Relaxed structures from a DFT study of gaseous ZrCl2(OH); name: dichloro(hydroxo)zirconium

They can include metastable forms and fragments. An ion may have rearranged or come apart. Learned potentials proposed many of the starting structures.

The neutral form of ZrCl2(OH) (2 Cl, 1 H, 1 O and 1 Zr atoms, doublet), relaxed in ωB97X-D3(BJ):
5
pbc="F F F"
Zr 0.453 -0.094 -0.168
Cl 1.178 -2.326 -0.33
Cl 1.831 1.701 -0.81
O -1.293 0.268 0.49
H -2.17 0.451 0.818

The cation of ZrCl2(OH) (2 Cl, 1 H, 1 O and 1 Zr atoms, charge +1, singlet), relaxed in ωB97X-D3(BJ):
5
pbc="F F F"
Zr -0.518 -0.529 -0.001
Cl -0.096 -1.058 -2.164
Cl 0.684 -1.828 1.414
O -0.204 1.259 0.316
H 0.134 2.155 0.435

The anion of ZrCl2(OH) (2 Cl, 1 H, 1 O and 1 Zr atoms, charge -1, singlet), relaxed in ωB97X-D3(BJ):
5
pbc="F F F"
Zr 0.44 -0.102 -0.126
Cl 0.837 -2.411 -0.695
Cl 1.874 1.778 -0.602
O -1.168 0.267 0.948
H -1.983 0.469 0.475
